Relaxed structures: Imm2 Cu2SnTe3(010) on I4/mmm Ca4Bi2O(001)

5 cells of Cu2SnTe3(010) on 6 of Ca4Bi2O(001), with [201] along [2-10]; the film is strained by +4.9% and −2.9% in the plane and −1.4% along its normal. The learned potential PET-MAD placed the film on the substrate, for up to three pairs of terminations. DFT then relaxed up to 6 Å on each side of the interface, with the rest of the substrate held and the rest of the film rigid, and the same atoms of each slab alone.

The interface (36 Bi, 72 Ca, 20 Cu, 18 O, 10 Sn and 30 Te atoms), relaxed in r2SCAN+rVV10:
186
Lattice="4.7218 9.4436 0 -9.4436 9.4436 0 0 0 50.4" pbc="T T F"
Ca -0.003 4.722 7.484
Ca -4.724 9.444 7.484
Ca -0.003 9.444 7.484
Ca 4.719 9.444 7.484
Ca -4.724 14.165 7.484
Ca -0.003 14.165 7.484
Bi -2.367 7.083 7.628
Bi 2.355 7.083 7.628
Bi -7.088 11.805 7.628
Bi -2.367 11.805 7.628
Bi 2.355 11.805 7.628
Bi -2.367 16.526 7.628
O -0.001 4.72 9.945
O -4.723 9.442 9.945
O -0.001 9.442 9.945
O 4.721 9.442 9.945
O -4.723 14.164 9.945
O -0.001 14.164 9.945
Ca -0.001 2.36 10.01
Ca -2.363 4.721 10.009
Ca 2.358 4.721 10.009
Ca -4.722 7.082 10.01
Ca -0.001 7.082 10.01
Ca -7.085 9.443 10.009
Ca -2.363 9.443 10.009
Ca 2.358 9.443 10.009
Ca -4.722 11.803 10.01
Ca -0.001 11.803 10.01
Ca -2.363 14.165 10.009
Ca -4.722 16.525 10.01
Bi -2.361 2.361 12.328
Bi -7.083 7.083 12.328
Bi -2.361 7.083 12.328
Bi 2.361 7.083 12.328
Bi -7.083 11.805 12.328
Bi -2.361 11.805 12.328
Ca 0 0 12.7
Ca -4.722 4.722 12.7
Ca 0 4.722 12.7
Ca -4.722 9.444 12.7
Ca 0 9.444 12.7
Ca -4.722 14.165 12.7
Ca -2.361 2.361 15.558
Ca -7.083 7.083 15.558
Ca -2.361 7.083 15.558
Ca 2.361 7.083 15.558
Ca -7.083 11.805 15.558
Ca -2.361 11.805 15.558
Bi 0 0 15.929
Bi -4.722 4.722 15.929
Bi 0 4.722 15.929
Bi -4.722 9.444 15.929
Bi 0 9.444 15.929
Bi -4.722 14.165 15.929
O -2.361 2.361 18.245
Ca 0 2.361 18.245
Ca -2.361 4.722 18.245
Ca 2.361 4.722 18.245
O -7.083 7.083 18.245
Ca -4.722 7.083 18.245
O -2.361 7.083 18.245
Ca 0 7.083 18.245
O 2.361 7.083 18.245
Ca -7.083 9.444 18.245
Ca -2.361 9.444 18.245
Ca 2.361 9.444 18.245
O -7.083 11.805 18.245
Ca -4.722 11.805 18.245
O -2.361 11.805 18.245
Ca 0 11.805 18.245
Ca -2.361 14.165 18.245
Ca -4.722 16.526 18.245
Bi 0 0 20.562
Bi -4.722 4.722 20.562
Bi 0 4.722 20.562
Bi -4.722 9.444 20.562
Bi 0 9.444 20.562
Bi -4.722 14.165 20.562
Ca -2.361 2.361 20.933
Ca -7.083 7.083 20.933
Ca -2.361 7.083 20.933
Ca 2.361 7.083 20.933
Ca -7.083 11.805 20.933
Ca -2.361 11.805 20.933
Ca 0 0 23.791
Ca -4.722 4.722 23.791
Ca 0 4.722 23.791
Ca -4.722 9.444 23.791
Ca 0 9.444 23.791
Ca -4.722 14.165 23.791
Bi -2.361 2.361 24.162
Bi -7.083 7.083 24.162
Bi -2.361 7.083 24.162
Bi 2.361 7.083 24.162
Bi -7.083 11.805 24.162
Bi -2.361 11.805 24.162
O -0.014 14.172 26.14
O -0.019 9.438 26.197
O -4.683 9.451 26.327
Ca 0.053 2.357 26.436
Ca -2.426 4.774 26.416
Ca -4.703 7.083 26.443
Ca -0.051 11.817 26.418
O 0.007 4.717 26.53
Ca -0.043 7.102 26.475
Ca -2.343 9.424 26.475
Ca 2.28 9.406 26.472
Ca -7.025 9.454 26.457
Ca -4.702 11.783 26.479
Ca -7.076 14.153 26.503
Ca -2.31 14.187 26.456
Ca -4.728 16.531 26.478
O 4.685 9.444 26.605
O -4.719 14.175 26.579
Bi 2.317 11.839 28.546
Bi -7.098 7.122 28.672
Bi -2.391 7.034 28.817
Bi -7.028 11.753 28.808
Bi -2.278 11.876 28.903
Ca -0.002 4.706 29.021
Bi 2.274 7.135 28.982
Ca -9.394 9.472 29.03
Ca -4.708 14.106 29.075
Ca -4.673 9.43 29.364
Ca -0.126 9.356 29.664
Ca -4.804 5.006 29.751
Te 1.325 11.903 31.296
Cu -1.257 12.05 31.517
Cu 1.787 6.373 31.685
Te -5.986 7.439 31.804
Te -5.156 15.293 31.937
Te 0.482 4.144 32.014
Te -2.264 9.724 31.987
Cu -1.977 4.196 32.407
Cu -4.711 9.486 32.563
Cu -3.651 17.205 32.557
Te 1.229 7.498 34.031
Te -1.569 13.128 33.978
Sn 1.975 10.36 34.066
Sn 1.2 2.558 34.207
Sn -1.498 8.216 34.247
Te -9.36 9.395 34.169
Te -5.486 11.242 34.191
Sn -4.327 13.882 34.187
Te -2.618 5.587 34.353
Sn -5.328 6.406 34.355
Cu 1.783 6.268 36.277
Cu -1.045 11.923 36.273
Cu -3.936 17.552 36.323
Cu -4.807 9.983 36.359
Te 0.596 4 36.506
Cu -1.924 4.263 36.456
Te -2.27 9.667 36.497
Te -5.121 15.289 36.467
Te -6.128 7.806 36.598
Te 1.479 11.538 36.576
Te 0.078 0.202 38.26
Te -2.755 5.868 38.26
Te 1.022 7.757 38.26
Te -5.588 11.534 38.26
Te -1.811 13.423 38.26
Cu -5.289 6.216 38.395
Cu -1.511 8.104 38.395
Cu 2.266 9.993 38.395
Cu -8.122 11.882 38.395
Cu -4.344 13.771 38.395
Te 0.677 3.727 40.544
Te -5.934 7.505 40.544
Te -2.156 9.394 40.544
Te 1.621 11.282 40.544
Te -4.989 15.06 40.544
Sn -2.064 4.487 40.585
Sn 1.713 6.376 40.585
Sn -4.897 10.153 40.585
Sn -1.12 12.042 40.585
Sn -3.953 17.708 40.585
Cu -5.083 5.81 42.189
Cu -1.306 7.699 42.189
Cu 2.472 9.588 42.189
Cu -7.916 11.476 42.189
Cu -4.139 13.365 42.189
Te -2.689 5.741 42.944
Te 1.089 7.63 42.944
Te -9.299 9.519 42.944
Te -5.522 11.407 42.944
Te -1.744 13.296 42.944

The strained slab of Imm2 Cu2SnTe3(010) alone (20 Cu, 10 Sn and 30 Te atoms), relaxed in r2SCAN+rVV10:
60
Lattice="4.7218 9.4436 0 -9.4436 9.4436 0 0 0 25.6" pbc="T T F"
Te 0.581 3.915 7.254
Te -6.029 7.694 7.253
Te -2.253 9.582 7.253
Te 1.525 11.471 7.254
Te -5.085 15.248 7.254
Cu -1.801 3.957 8.017
Cu 1.976 5.846 8.017
Cu -4.635 9.624 8.017
Cu -0.857 11.512 8.017
Cu -3.69 17.178 8.017
Sn 1.209 2.647 9.604
Te -2.658 5.655 9.644
Sn -5.402 6.425 9.603
Te 1.12 7.543 9.644
Sn -1.625 8.313 9.603
Te -9.268 9.432 9.645
Sn 2.153 10.202 9.604
Te -5.491 11.321 9.645
Te -1.713 13.21 9.644
Sn -4.457 13.979 9.604
Cu -2.009 4.369 11.791
Cu 1.768 6.258 11.791
Cu -4.842 10.035 11.791
Cu -1.065 11.924 11.791
Cu -3.898 17.59 11.791
Te 0.523 4.027 11.924
Te -6.088 7.804 11.924
Te -2.31 9.693 11.924
Te 1.467 11.582 11.924
Te -5.144 15.359 11.924
Te 0.047 0.244 13.688
Te -2.786 5.91 13.688
Te 0.991 7.799 13.688
Te -5.619 11.577 13.688
Te -1.842 13.465 13.688
Cu -5.32 6.258 13.823
Cu -1.542 8.147 13.823
Cu 2.235 10.036 13.823
Cu -8.153 11.925 13.823
Cu -4.375 13.813 13.823
Te 0.646 3.77 15.973
Sn -2.095 4.529 16.013
Sn 1.682 6.418 16.013
Te -5.964 7.547 15.973
Te -2.187 9.436 15.973
Sn -4.928 10.196 16.013
Te 1.59 11.325 15.973
Sn -1.151 12.084 16.013
Te -5.02 15.102 15.973
Sn -3.984 17.751 16.013
Cu -5.114 5.853 17.618
Cu -1.337 7.741 17.618
Cu 2.441 9.63 17.618
Cu -7.947 11.519 17.618
Cu -4.17 13.408 17.618
Te -2.719 5.784 18.373
Te 1.058 7.672 18.373
Te -9.33 9.561 18.373
Te -5.553 11.45 18.373
Te -1.775 13.339 18.373
